Relaxed crystal structures

BaTa8C8 (P-42m), relaxed in r2SCAN:
{"group": "P-42m", "cell": {"a": 4.425, "c": 12.75}, "sites": [["Ba", "1a", 0, 0, 0], ["C", "4n", 0.2481, 0.2481, 0.2291], ["Ta", "4n", 0.2484, 0.2484, 0.4176], ["C", "4n", 0.251, 0.251, 0.592], ["Ta", "4n", 0.2535, 0.2535, 0.7533]]}

BaTa10C9 (P4/mmm), relaxed in r2SCAN:
{"group": "P4/mmm", "cell": {"a": 4.421, "c": 14.946}, "sites": [["Ba", "1a", 0, 0, 0], ["C", "2g", 0, 0, 0.1971], ["Ta", "2g", 0, 0, 0.357], ["C", "1b", 0, 0, 0.5], ["C", "2h", 0.5, 0.5, 0.2019], ["Ta", "2h", 0.5, 0.5, 0.3543], ["Ta", "4i", 0, 0.5, 0.2114], ["C", "4i", 0, 0.5, 0.3502], ["Ta", "2e", 0, 0.5, 0.5]]}

NaTa6C6 (I4/mmm), relaxed in r2SCAN:
{"group": "I4/mmm", "cell": {"a": 3.142, "c": 32.802}, "sites": [["Na", "2a", 0, 0, 0], ["C", "4e", 0, 0, 0.0779], ["Ta", "4e", 0, 0, 0.1489], ["C", "4e", 0, 0, 0.2168], ["Ta", "4e", 0, 0, 0.285], ["C", "4e", 0, 0, 0.3528], ["Ta", "4e", 0, 0, 0.4165]]}

CaTa8C8 (Cmmm), relaxed in r2SCAN:
{"group": "Cmmm", "cell": {"a": 4.43, "b": 23.916, "c": 4.428}, "sites": [["Ca", "2a", 0, 0, 0], ["C", "4i", 0, 0.1068, 0], ["Ta", "4i", 0, 0.2056, 0], ["C", "4i", 0, 0.2992, 0], ["Ta", "4i", 0, 0.3853, 0], ["Ta", "4j", 0, 0.1148, 0.5], ["C", "4j", 0, 0.201, 0.5], ["Ta", "4j", 0, 0.2937, 0.5], ["C", "4j", 0, 0.3925, 0.5]]}

KTa8C8 (I4/mmm), relaxed in r2SCAN:
{"group": "I4/mmm", "cell": {"a": 3.145, "c": 43.431}, "sites": [["K", "2a", 0, 0, 0], ["C", "4e", 0, 0, 0.0676], ["Ta", "4e", 0, 0, 0.1217], ["C", "4e", 0, 0, 0.1729], ["Ta", "4e", 0, 0, 0.225], ["C", "4e", 0, 0, 0.2763], ["Ta", "4e", 0, 0, 0.3274], ["C", "4e", 0, 0, 0.3791], ["Ta", "4e", 0, 0, 0.4273]]}

RbTa9C9 (P4/mmm), relaxed in r2SCAN:
{"group": "P4/mmm", "cell": {"a": 3.149, "c": 24.218}, "sites": [["Rb", "1a", 0, 0, 0], ["C", "2g", 0, 0, 0.127], ["Ta", "2g", 0, 0, 0.2249], ["C", "2g", 0, 0, 0.3165], ["Ta", "2g", 0, 0, 0.4094], ["C", "1b", 0, 0, 0.5], ["Ta", "2h", 0.5, 0.5, 0.1367], ["C", "2h", 0.5, 0.5, 0.2223], ["Ta", "2h", 0.5, 0.5, 0.3144], ["C", "2h", 0.5, 0.5, 0.4068], ["Ta", "1d", 0.5, 0.5, 0.5]]}

LaTa8C8 (Cmmm), relaxed in r2SCAN:
{"group": "Cmmm", "cell": {"a": 4.43, "b": 24.352, "c": 4.428}, "sites": [["La", "2a", 0, 0, 0], ["C", "4i", 0, 0.1096, 0], ["Ta", "4i", 0, 0.2057, 0], ["C", "4i", 0, 0.298, 0], ["Ta", "4i", 0, 0.3831, 0], ["Ta", "4j", 0, 0.1171, 0.5], ["C", "4j", 0, 0.2024, 0.5], ["Ta", "4j", 0, 0.2931, 0.5], ["C", "4j", 0, 0.3907, 0.5]]}

KTa8C8 (I4/mmm), relaxed in revTPSS:
{"group": "I4/mmm", "cell": {"a": 3.135, "c": 43.252}, "sites": [["K", "2a", 0, 0, 0], ["C", "4e", 0, 0, 0.0673], ["Ta", "4e", 0, 0, 0.1215], ["C", "4e", 0, 0, 0.1728], ["Ta", "4e", 0, 0, 0.2249], ["C", "4e", 0, 0, 0.2763], ["Ta", "4e", 0, 0, 0.3275], ["C", "4e", 0, 0, 0.379], ["Ta", "4e", 0, 0, 0.4273]]}
